Relaxed structures: Fm-3m K2SiF6(111) on R-3c Al2O3(0001)

3 cells of K2SiF6(111) on 4 of Al2O3(0001), with [1-21] along [1-210]; the film is strained by −1.9% and −1.9% in the plane and +1.6% along its normal. The learned potential PET-MAD placed the film on the substrate, for up to three pairs of terminations. DFT then relaxed up to 6 Å on each side of the interface, with the rest of the substrate held and the rest of the film rigid, and the same atoms of each slab alone.

The interface (64 Al, 72 F, 24 K, 96 O and 12 Si atoms), relaxed in r2SCAN+rVV10:
268
Lattice="9.4981 0 0 -4.7491 8.2256 0 0 0 48" pbc="T T F"
Al 0.001 2.742 6.919
Al 4.75 2.742 6.919
Al -2.374 6.855 6.919
Al 2.375 6.855 6.919
O 3.249 0.062 7.112
O 7.998 0.062 7.112
O 0.804 1.268 7.112
O 5.553 1.268 7.112
O 3.071 2.781 7.111
O 7.82 2.781 7.111
O 0.875 4.175 7.112
O 5.624 4.175 7.112
O -1.571 5.381 7.112
O 3.178 5.381 7.112
O 0.697 6.894 7.111
O 5.446 6.894 7.111
Al 2.375 1.37 7.994
Al 7.124 1.37 7.994
Al 0 5.483 7.994
Al 4.749 5.483 7.994
Al 0 0 8.258
Al 4.749 0 8.258
Al -2.374 4.112 8.258
Al 2.375 4.112 8.258
O 1.637 0.089 9.258
O 6.386 0.089 9.258
O 3.853 1.371 9.259
O 8.602 1.371 9.259
O 1.634 2.649 9.258
O 6.383 2.649 9.258
O -0.737 4.202 9.258
O 4.012 4.202 9.258
O 1.478 5.484 9.259
O 6.227 5.484 9.259
O -0.74 6.762 9.258
O 4.009 6.762 9.258
Al 0 2.741 10.133
Al 4.749 2.741 10.133
Al -2.375 6.854 10.133
Al 2.375 6.854 10.133
Al 2.374 1.371 10.59
Al 7.123 1.371 10.59
Al 0 5.484 10.59
Al 4.749 5.484 10.59
O 0.727 1.482 11.436
O 5.476 1.482 11.436
O -1.454 2.742 11.436
O 3.295 2.742 11.436
O 0.727 4.001 11.436
O 5.476 4.001 11.436
O -1.647 5.595 11.436
O 3.102 5.595 11.436
O -3.829 6.855 11.436
O 0.92 6.855 11.436
O -1.647 8.114 11.436
O 3.102 8.114 11.436
Al 0 0 12.274
Al 4.749 0 12.274
Al -2.375 4.113 12.274
Al 2.375 4.113 12.274
Al 0 2.742 12.756
Al 4.749 2.742 12.756
Al -2.375 6.855 12.756
Al 2.374 6.855 12.756
O 1.454 0 13.594
O 6.203 0 13.594
O -0.727 1.26 13.594
O 4.022 1.26 13.594
O 1.647 2.853 13.594
O 6.396 2.853 13.594
O -0.92 4.113 13.594
O 3.829 4.113 13.594
O -3.102 5.372 13.594
O 1.647 5.372 13.594
O -0.727 6.966 13.594
O 4.022 6.966 13.594
Al 2.374 1.371 14.432
Al 7.124 1.371 14.432
Al 0 5.484 14.432
Al 4.749 5.484 14.432
Al 0 0 14.915
Al 4.749 0 14.915
Al -2.375 4.113 14.915
Al 2.375 4.113 14.915
O 3.102 0.111 15.753
O 7.851 0.111 15.753
O 0.92 1.371 15.753
O 5.669 1.371 15.753
O 3.102 2.631 15.753
O 7.851 2.631 15.753
O 0.727 4.224 15.753
O 5.476 4.224 15.753
O -1.454 5.484 15.753
O 3.295 5.484 15.753
O 0.727 6.743 15.753
O 5.476 6.743 15.753
Al 0 2.742 16.591
Al 4.749 2.742 16.591
Al -2.375 6.855 16.591
Al 2.374 6.855 16.591
Al 2.374 1.371 17.074
Al 7.124 1.371 17.074
Al 0 5.484 17.074
Al 4.749 5.484 17.074
O -0.727 1.482 17.912
O 4.022 1.482 17.912
O 1.454 2.742 17.912
O 6.203 2.742 17.912
O -0.727 4.001 17.912
O 4.022 4.001 17.912
O -3.102 5.595 17.912
O 1.647 5.595 17.912
O -0.92 6.855 17.912
O 3.829 6.855 17.912
O -3.102 8.114 17.912
O 1.647 8.114 17.912
Al 4.749 0 18.754
Al -2.386 4.142 18.777
Al 2.406 4.108 18.777
Al 4.729 8.201 18.777
Al 0 2.742 19.079
Al 4.761 2.733 19.247
Al 2.361 6.849 19.247
Al -2.372 6.869 19.247
O 3.279 0.026 20.091
O 5.506 1.26 20.091
O 0.708 1.369 20.136
O -1.543 2.815 20.136
O 3.123 2.84 20.094
O 0.835 4.042 20.136
O 5.675 4.123 20.088
O -1.646 5.398 20.094
O 3.108 5.362 20.088
O 0.713 6.94 20.091
O 5.464 6.966 20.088
O 3.272 8.214 20.094
Al 4.749 5.484 21.087
Al 7.107 1.338 21.151
Al 2.411 1.373 21.151
Al -0.02 5.514 21.151
Al 4.749 0 21.337
Al -2.386 4.145 21.409
Al 2.409 4.107 21.409
Al 4.727 8.199 21.409
Al 0 2.742 21.551
O 1.578 0.083 22.205
O 8.644 1.349 22.198
O 1.634 2.698 22.198
O 6.406 2.705 22.205
O -0.779 4.179 22.198
O 1.514 5.438 22.205
O 6.301 0.069 22.289
O 3.913 1.309 22.289
O 3.981 4.197 22.282
O 6.247 5.462 22.282
O -0.716 6.847 22.289
O 4.019 6.792 22.282
Al 4.778 2.732 22.696
Al 2.352 6.834 22.696
Al -2.381 6.885 22.696
K 0.001 2.741 24.436
K 4.75 -0.001 24.596
F 4.954 2.737 24.577
K 4.75 5.483 24.551
F 2.269 6.679 24.577
F -2.473 7.034 24.576
F 0.182 0.023 24.956
F 2.269 1.228 24.974
F 7.054 1.533 24.974
F 7.054 3.943 24.955
F 2.264 4.258 24.955
F 0.176 5.463 24.973
Si 6.326 2.743 25.825
Si 1.588 5.488 25.824
Si -3.164 8.218 25.825
F 5.46 1.582 26.691
F 5.461 3.911 26.677
F 3.033 5.653 26.676
F 1.016 6.818 26.691
F -3.743 6.884 26.677
F -1.725 8.049 26.691
F 0.963 1.058 26.983
F 7.559 2.749 26.983
F 0.978 4.417 26.983
K 7.952 0.058 27.061
K 3.098 2.743 27.061
K -1.549 5.423 27.061
K 6.332 2.74 29.339
K 1.583 5.482 29.339
K -3.166 8.224 29.339
F 8.56 1.21 29.539
F 3.894 1.577 29.54
F 1.796 2.692 29.537
F 3.811 3.952 29.539
F -0.855 4.319 29.54
F -2.953 5.434 29.537
F -0.938 6.694 29.539
F 3.894 7.061 29.54
F 1.796 8.175 29.537
Si 3.166 2.74 30.527
Si -1.583 5.482 30.527
Si 3.166 8.224 30.527
F 9.286 0.048 31.516
F 7.186 1.163 31.513
F 2.522 1.528 31.516
F 4.537 2.79 31.516
F 2.437 3.905 31.513
F -2.228 4.27 31.516
F -0.212 5.532 31.516
F -2.312 6.647 31.513
F 2.521 7.012 31.516
K -0.001 2.739 31.716
K 4.749 5.481 31.716
K -0.001 8.223 31.716
K 3.166 2.74 33.976
K -1.583 5.482 33.976
K 3.166 8.224 33.976
F 5.394 1.21 34.176
F 0.728 1.577 34.177
F -1.37 2.692 34.174
F 0.645 3.952 34.176
F 5.477 4.319 34.177
F 3.379 5.434 34.174
F 5.394 6.694 34.176
F 0.728 7.061 34.177
F -1.37 8.175 34.174
Si 0 2.74 35.164
Si 4.749 5.482 35.164
Si 0 8.224 35.164
F 6.12 0.048 36.153
F 4.02 1.163 36.15
F -0.645 1.528 36.153
F 1.371 2.79 36.153
F -0.729 3.905 36.15
F 4.104 4.27 36.153
F 6.12 5.532 36.153
F 4.02 6.647 36.15
F -0.645 7.012 36.153
K 6.332 2.739 36.353
K 1.583 5.481 36.353
K -3.167 8.223 36.353
K -0.003 2.74 38.617
K 4.746 5.482 38.617
K -0.003 8.224 38.617
F 2.268 1.192 38.883
F 7.024 1.546 38.882
F 4.953 2.735 38.878
F 7.017 3.934 38.883
F 2.275 4.287 38.882
F 0.204 5.477 38.878
F 2.268 6.676 38.883
F -2.474 7.029 38.882
F -4.545 8.219 38.878
Si 6.329 2.739 39.874
Si 1.58 5.48 39.874
Si -3.169 8.222 39.874
F 2.967 0.001 40.837
F 0.88 1.198 40.833
F 5.636 1.534 40.831
F 7.716 2.743 40.837
F 5.629 3.94 40.833
F 0.887 4.276 40.831
F 2.967 5.485 40.837
F 0.88 6.682 40.833
F -3.862 7.018 40.831
K 3.162 2.739 41.003
K -1.587 5.481 41.003
K 3.162 8.223 41.003

The strained slab of Fm-3m K2SiF6(111) alone (72 F, 24 K and 12 Si atoms), relaxed in r2SCAN+rVV10:
108
Lattice="9.4981 0 0 -4.7491 8.2256 0 0 0 30.24" pbc="T T F"
K 0 2.732 6.991
K 4.749 5.473 6.991
K 0 8.215 6.991
F 2.277 1.195 7.147
F 7.029 1.527 7.149
F 4.941 2.729 7.149
F 7.026 3.936 7.147
F 2.28 4.269 7.149
F 0.192 5.471 7.149
F 2.276 6.678 7.147
F -2.469 7.011 7.149
F -4.557 8.213 7.149
Si 6.332 2.732 8.105
Si 1.583 5.474 8.105
Si -3.166 8.216 8.105
F 0.892 1.185 9.101
F 5.645 1.537 9.103
F 7.712 2.735 9.101
F 5.641 3.926 9.101
F 0.896 4.279 9.103
F 2.963 5.477 9.101
F 0.892 6.668 9.101
F -3.854 7.02 9.103
F -1.786 8.219 9.101
K 3.167 2.732 9.351
K -1.583 5.474 9.351
K 3.167 8.216 9.351
K 6.333 2.733 11.613
K 1.584 5.475 11.613
K -3.165 8.216 11.613
F 8.561 1.203 11.813
F 3.896 1.57 11.815
F 1.798 2.684 11.811
F 3.812 3.944 11.813
F -0.853 4.312 11.815
F -2.951 5.426 11.811
F -0.937 6.686 11.813
F 3.896 7.054 11.815
F 1.798 8.168 11.811
Si 3.167 2.733 12.802
Si -1.582 5.475 12.802
Si 3.167 8.217 12.802
F 9.288 0.041 13.791
F 7.187 1.156 13.788
F 2.523 1.521 13.79
F 4.539 2.782 13.791
F 2.439 3.898 13.788
F -2.226 4.263 13.79
F -0.21 5.524 13.791
F -2.311 6.64 13.788
F 2.523 7.005 13.79
K 0.001 2.732 13.991
K 4.75 5.474 13.991
K 0.001 8.216 13.991
K 3.167 2.733 16.25
K -1.582 5.475 16.25
K 3.167 8.216 16.25
F -1.368 2.684 16.448
F 3.381 5.426 16.448
F -1.368 8.168 16.448
F 5.395 1.203 16.451
F 0.73 1.57 16.452
F 0.646 3.944 16.451
F 5.479 4.312 16.452
F 5.395 6.686 16.451
F 0.73 7.054 16.452
Si 0.001 2.733 17.439
Si 4.75 5.475 17.439
Si 0.001 8.217 17.439
F 6.122 0.041 18.428
F 4.021 1.156 18.425
F -0.643 1.521 18.427
F 1.373 2.782 18.428
F -0.728 3.898 18.425
F 4.106 4.263 18.427
F 6.122 5.524 18.428
F 4.021 6.64 18.425
F -0.643 7.005 18.427
K 6.333 2.732 18.628
K 1.584 5.474 18.628
K -3.165 8.216 18.628
K -0.001 2.733 20.892
K 4.748 5.474 20.892
K -0.001 8.216 20.892
F 2.27 1.185 21.157
F 7.026 1.538 21.157
F 4.955 2.728 21.153
F 7.019 3.927 21.157
F 2.276 4.28 21.157
F 0.206 5.47 21.153
F 2.27 6.669 21.157
F -2.473 7.022 21.157
F -4.543 8.211 21.153
Si 6.331 2.731 22.148
Si 1.582 5.473 22.148
Si -3.167 8.215 22.148
F 0.882 1.191 23.107
F 5.638 1.527 23.106
F 7.718 2.735 23.112
F 5.631 3.933 23.107
F 0.889 4.268 23.106
F 2.969 5.477 23.112
F 0.882 6.675 23.107
F -3.861 7.01 23.106
F -1.78 8.219 23.112
K 3.164 2.731 23.278
K -1.585 5.473 23.278
K 3.164 8.215 23.278
